Relaxed structures: R-3m B(11-20) on F-43m TiNiSn(110)

2 cells of B(11-20) on 3 of TiNiSn(110), with [2-201] along [1-1-2]; the film is strained by +4.2% and −0.1% in the plane and −0.7% along its normal. The learned potential PET-MAD placed the film on the substrate, for up to three pairs of terminations. DFT then relaxed up to 6 Å on each side of the interface, with the rest of the substrate held and the rest of the film rigid, and the same atoms of each slab alone.

The interface (B168Ni33Sn33Ti33), relaxed in r2SCAN+rVV10:
267
Lattice="4.1671 5.8931 0 -8.3341 5.8931 0 0 0 53.76" pbc="T T F"
Sn 0.001 2.871 7.178
Sn -4.166 8.764 7.178
Sn 0.001 8.764 7.178
Ni -2.083 4.353 7.453
Ni 2.085 4.353 7.453
Ti -4.166 5.792 7.466
Ti 0.001 5.792 7.466
Ni -2.083 10.246 7.453
Ti -4.166 11.685 7.466
Ni 0 1.463 9.401
Ti -2.081 2.945 9.37
Sn -6.25 5.905 9.441
Sn -2.083 5.905 9.441
Sn 2.084 5.905 9.441
Ni -4.167 7.356 9.401
Ni 0 7.356 9.401
Ti -6.248 8.838 9.37
Ti -2.081 8.838 9.37
Ti 0.001 0.003 11.499
Sn -4.167 2.948 11.477
Sn 0 2.948 11.477
Ni -2.083 4.418 11.496
Ni 2.084 4.418 11.496
Ti -4.166 5.896 11.499
Ti 0.001 5.896 11.499
Sn -4.167 8.841 11.477
Ni -2.083 10.311 11.496
Ni 0 1.473 13.562
Ti -2.083 2.947 13.562
Ti 2.084 2.947 13.562
Sn -6.251 5.893 13.562
Sn -2.083 5.893 13.562
Sn 2.083 5.893 13.562
Ni -4.167 7.366 13.562
Ni 0 7.366 13.562
Ti -2.083 8.84 13.562
Ti 0 0 15.645
Sn -4.167 2.947 15.645
Sn 0 2.947 15.645
Ni -6.251 4.42 15.645
Ni -2.084 4.42 15.645
Ni 2.083 4.42 15.645
Ti -4.167 5.893 15.645
Ti 0 5.893 15.645
Sn -4.167 8.84 15.645
Ni 0 1.473 17.729
Ti -2.083 2.947 17.729
Ti 2.084 2.947 17.729
Sn -6.251 5.893 17.729
Sn -2.083 5.893 17.729
Sn 2.083 5.893 17.729
Ni -4.167 7.366 17.729
Ni 0 7.366 17.729
Ti -2.083 8.84 17.729
Ti 0 0 19.813
Sn -4.167 2.947 19.813
Sn 0 2.947 19.813
Ni -6.251 4.42 19.813
Ni -2.084 4.42 19.813
Ni 2.083 4.42 19.813
Ti -4.167 5.893 19.813
Ti 0 5.893 19.813
Sn -4.167 8.84 19.813
Ni 0 1.473 21.896
Ti -2.083 2.947 21.896
Ti 2.084 2.947 21.896
Sn -6.251 5.893 21.896
Sn -2.083 5.893 21.896
Sn 2.083 5.893 21.896
Ni -4.167 7.366 21.896
Ni 0 7.366 21.896
Ti -2.083 8.84 21.896
Sn -0.03 2.958 23.943
Ni 2.078 4.394 23.928
Ti -0.009 5.907 23.947
Sn -4.168 2.956 23.979
Ni -6.251 4.436 24.021
Ni -2.088 4.438 23.984
Ti -8.316 5.897 23.995
Ti -4.195 5.885 24.006
Sn -4.144 8.829 23.988
Ti 2.019 2.874 25.929
Sn 2.032 5.907 25.946
Ni -0.027 1.495 26.046
Sn -2.02 5.947 26.048
Ni -4.183 7.281 26.048
Ti -2.064 2.988 26.051
Ni 0.035 7.437 26.092
Ti -2.043 8.856 26.119
Sn -6.308 5.856 26.195
Ni 1.961 4.28 27.82
Sn -4.23 8.738 28.017
Sn -0.208 2.981 28.191
Sn -3.939 3.06 28.15
Ni -2.012 4.744 28.216
Ti -4.122 5.87 28.225
Ti 3.885 5.857 28.168
Ni -2.124 10.09 28.18
Ti 0.143 6.039 28.331
B -1.804 6.527 29.419
B 2.08 5.431 29.512
B -2.308 8.407 29.49
B -5.59 9.668 29.618
B 1.102 3.979 29.937
B -0.711 7.901 29.913
B -3.366 7.071 29.962
B -4.622 11.031 30.169
B 0.89 5.551 30.792
B -0.62 6.4 30.787
B -2.294 5.631 30.923
B -1.637 9.277 30.931
B 2.594 6.401 30.965
B -3.287 8.532 30.966
B -6.341 8.632 30.971
B -4.671 9.445 31.029
B -0.555 7.971 31.646
B 0.867 4.008 31.672
B -3.313 6.95 31.716
B -1.616 2.134 31.762
B -2.262 3.985 31.756
B -5.783 5.082 31.772
B 3.593 5.109 31.831
B -6.383 6.963 31.77
B -3.27 2.564 32.343
B -0.6 3.548 32.34
B 1.898 5.417 32.321
B -1.628 6.599 32.291
B -2.207 8.286 32.318
B 2.527 3.733 32.362
B -7.409 5.546 32.394
B -4.765 6.491 32.38
B -0.566 2.037 33.26
B -3.299 4.087 33.255
B -1.637 4.713 33.257
B -4.732 4.972 33.264
B -7.454 7.06 33.269
B 1.932 7.311 33.268
B -5.793 7.659 33.292
B -2.224 10.257 33.283
B -3.298 2.562 34.122
B -0.569 3.57 34.117
B -7.456 5.516 34.144
B -4.737 6.506 34.139
B -1.623 6.635 34.249
B -2.239 8.332 34.242
B 2.544 3.689 34.253
B 1.917 5.384 34.259
B -1.618 2.207 34.716
B -2.24 3.926 34.718
B -5.785 5.154 34.716
B -6.407 6.872 34.718
B 0.876 4.029 34.828
B -3.291 6.975 34.828
B -0.577 7.991 34.829
B -4.744 10.938 34.829
B 1.94 2.863 35.699
B 0.871 5.572 35.699
B -2.227 5.809 35.699
B 2.535 6.214 35.698
B -0.561 6.45 35.699
B -3.296 8.519 35.699
B -1.632 9.16 35.698
B -4.728 9.397 35.699
B 0.878 4.029 36.571
B -3.289 6.975 36.571
B -0.577 7.99 36.567
B -4.744 10.936 36.567
B -1.619 2.207 36.681
B -2.243 3.925 36.679
B -5.787 5.153 36.681
B -6.41 6.872 36.679
B 2.549 3.68 37.148
B -1.618 6.627 37.148
B 1.927 5.399 37.15
B -2.24 8.346 37.15
B -3.291 2.555 37.26
B -0.577 3.571 37.261
B -7.458 5.502 37.26
B -4.744 6.518 37.261
B -0.561 2.03 38.131
B -3.296 4.099 38.13
B -1.632 4.741 38.129
B -4.728 4.977 38.131
B -7.463 7.045 38.13
B 1.94 7.283 38.13
B -5.799 7.687 38.129
B -2.227 10.229 38.13
B -3.289 2.555 39.003
B -0.577 3.57 38.999
B -7.456 5.502 39.003
B -4.744 6.516 38.999
B 2.548 3.68 39.113
B 1.924 5.399 39.111
B -1.619 6.626 39.113
B -2.243 8.345 39.111
B -1.618 2.207 39.579
B -2.24 3.926 39.582
B -5.785 5.154 39.579
B -6.407 6.872 39.582
B 0.876 4.029 39.692
B -3.291 6.975 39.692
B -0.577 7.991 39.693
B -4.744 10.938 39.693
B 1.94 2.863 40.562
B 0.871 5.572 40.562
B -2.227 5.809 40.562
B 2.535 6.214 40.561
B -0.561 6.45 40.562
B -3.296 8.519 40.562
B -1.632 9.16 40.561
B -4.728 9.397 40.562
B 0.878 4.029 41.434
B -3.289 6.975 41.434
B -0.577 7.99 41.431
B -4.744 10.936 41.431
B -1.619 2.207 41.544
B -2.243 3.925 41.542
B -5.787 5.153 41.544
B -6.41 6.872 41.542
B 2.549 3.68 42.011
B 1.927 5.399 42.014
B -1.618 6.627 42.011
B -2.24 8.346 42.014
B -3.293 2.567 42.122
B -0.573 3.557 42.121
B -7.461 5.514 42.122
B -4.741 6.504 42.121
B -0.578 2.021 42.986
B -3.283 4.104 42.986
B -1.628 4.701 42.979
B -4.745 4.968 42.986
B -7.45 7.051 42.986
B 1.933 7.316 42.98
B -5.795 7.647 42.979
B -2.234 10.263 42.98
B -3.245 2.6 43.885
B -0.619 3.527 43.882
B 2.559 3.691 43.901
B 1.916 5.392 43.903
B -7.412 5.547 43.885
B -4.786 6.473 43.882
B -1.609 6.637 43.901
B -2.251 8.339 43.903
B -1.622 2.112 44.494
B -2.24 4.017 44.493
B 0.88 3.995 44.458
B -5.789 5.059 44.494
B 3.589 5.083 44.46
B -3.287 6.942 44.458
B -6.407 6.963 44.493
B -0.578 8.029 44.46
B -2.216 5.641 45.283
B 0.843 5.58 45.33
B -0.541 6.443 45.328
B 2.523 6.382 45.294
B -3.324 8.527 45.33
B -6.383 8.587 45.283
B -1.644 9.329 45.294
B -4.709 9.39 45.328
B 1.053 4.03 46.124
B 3.418 5.043 46.13
B -3.115 6.976 46.124
B -0.749 7.989 46.13
B 2.546 3.759 46.642
B 1.92 5.316 46.64
B -1.621 6.705 46.642
B -2.247 8.262 46.64

The strained slab of R-3m B(11-20) alone (B168), relaxed in r2SCAN+rVV10:
168
Lattice="4.1671 5.8931 0 -8.3341 5.8931 0 0 0 30.24" pbc="T T F"
B 2.504 3.794 6.549
B 1.879 5.326 6.55
B -1.663 6.741 6.548
B -2.288 8.273 6.548
B 1.023 4.053 7.076
B 3.36 5.067 7.076
B -3.144 7 7.075
B -0.807 8.013 7.075
B 1.893 2.715 7.93
B 0.807 5.606 7.886
B -2.274 5.661 7.929
B 2.49 6.405 7.931
B -0.592 6.461 7.885
B -3.359 8.553 7.885
B -4.759 9.407 7.886
B -1.678 9.352 7.929
B -1.668 2.148 8.749
B -2.285 4.025 8.748
B 0.821 4.021 8.721
B -5.835 5.094 8.749
B 3.561 5.099 8.722
B -6.451 6.971 8.748
B -3.345 6.967 8.72
B -0.607 8.046 8.721
B 2.5 3.707 9.31
B 1.882 5.412 9.31
B -1.667 6.654 9.309
B -2.285 8.359 9.31
B -3.3 2.611 9.358
B -0.653 3.562 9.357
B -7.467 5.558 9.358
B -4.819 6.509 9.357
B -0.615 2.052 10.25
B 0.83 1.175 10.251
B -3.337 4.122 10.251
B -1.676 4.727 10.26
B -4.782 4.998 10.25
B 1.89 7.341 10.261
B -5.843 7.673 10.26
B -2.277 10.287 10.261
B -3.34 2.59 11.122
B -0.614 3.583 11.121
B -7.507 5.537 11.122
B -4.781 6.53 11.121
B 2.501 3.717 11.24
B 1.88 5.4 11.239
B -1.666 6.664 11.239
B -2.288 8.347 11.239
B -1.663 2.229 11.705
B -2.285 3.947 11.707
B -5.83 5.175 11.705
B -6.452 6.894 11.707
B 0.832 4.05 11.817
B 3.546 5.066 11.818
B -3.336 6.997 11.817
B -0.621 8.013 11.818
B 1.895 2.884 12.687
B 0.826 5.594 12.687
B -2.272 5.831 12.687
B 2.49 6.235 12.686
B -0.606 6.472 12.688
B -3.341 8.54 12.687
B -1.677 9.182 12.686
B -4.773 9.418 12.688
B 0.833 4.05 13.56
B 3.545 5.064 13.556
B -3.334 6.997 13.56
B -0.622 8.011 13.556
B -1.664 2.228 13.67
B -2.288 3.947 13.668
B -5.831 5.175 13.67
B -6.455 6.894 13.668
B 2.504 3.702 14.136
B 1.882 5.421 14.139
B -1.663 6.648 14.136
B -2.285 8.367 14.139
B -3.336 2.577 14.249
B -0.622 3.593 14.25
B -7.503 5.523 14.249
B -4.789 6.54 14.25
B 0.826 1.174 15.119
B -0.606 2.052 15.119
B -3.341 4.12 15.119
B -1.677 4.762 15.118
B -4.773 4.998 15.119
B 1.895 7.304 15.119
B -5.844 7.709 15.118
B -2.272 10.251 15.119
B -3.334 2.577 15.991
B -0.622 3.591 15.987
B -7.501 5.524 15.991
B -4.789 6.538 15.987
B 2.503 3.701 16.101
B 1.879 5.42 16.099
B -1.664 6.648 16.101
B -2.288 8.367 16.099
B -1.663 2.229 16.568
B -2.285 3.947 16.571
B -5.83 5.175 16.568
B -6.452 6.894 16.571
B 0.832 4.05 16.681
B 3.546 5.066 16.681
B -3.336 6.997 16.681
B -0.621 8.013 16.681
B 2.49 6.235 17.55
B -1.677 9.182 17.55
B 1.895 2.884 17.551
B 0.826 5.594 17.55
B -2.272 5.831 17.551
B -0.606 6.472 17.551
B -3.341 8.54 17.55
B -4.773 9.418 17.551
B 0.833 4.05 18.423
B 3.545 5.064 18.419
B -3.334 6.997 18.423
B -0.622 8.011 18.419
B -1.664 2.228 18.533
B -2.288 3.947 18.531
B -5.831 5.175 18.533
B -6.455 6.894 18.531
B 2.504 3.702 19
B 1.882 5.421 19.002
B -1.663 6.648 19
B -2.285 8.367 19.002
B -3.338 2.589 19.111
B -0.618 3.579 19.11
B -7.506 5.535 19.111
B -4.785 6.526 19.11
B -0.623 2.043 19.975
B -3.328 4.126 19.974
B -1.673 4.722 19.967
B -4.79 4.989 19.975
B -7.495 7.072 19.974
B 1.888 7.337 19.968
B -5.84 7.669 19.967
B -2.279 10.284 19.968
B -3.29 2.622 20.874
B -0.664 3.548 20.871
B 2.514 3.712 20.89
B 1.871 5.414 20.891
B -7.457 5.568 20.874
B -4.831 6.495 20.871
B -1.654 6.659 20.89
B -2.296 8.36 20.891
B 0.835 4.016 21.446
B 3.544 5.104 21.449
B -3.332 6.963 21.446
B -0.623 8.051 21.449
B -1.667 2.134 21.482
B -2.285 4.038 21.482
B -5.834 5.08 21.482
B -6.452 6.985 21.482
B 1.906 2.716 22.272
B 0.799 5.602 22.319
B -2.261 5.662 22.272
B 2.478 6.404 22.282
B -0.586 6.464 22.317
B -3.369 8.548 22.319
B -4.754 9.411 22.317
B -1.689 9.35 22.282
B 1.008 4.051 23.113
B 3.373 5.064 23.118
B -3.159 6.998 23.113
B -0.794 8.011 23.118
B 2.501 3.78 23.631
B 1.876 5.337 23.629
B -1.666 6.727 23.631
B -2.292 8.284 23.629
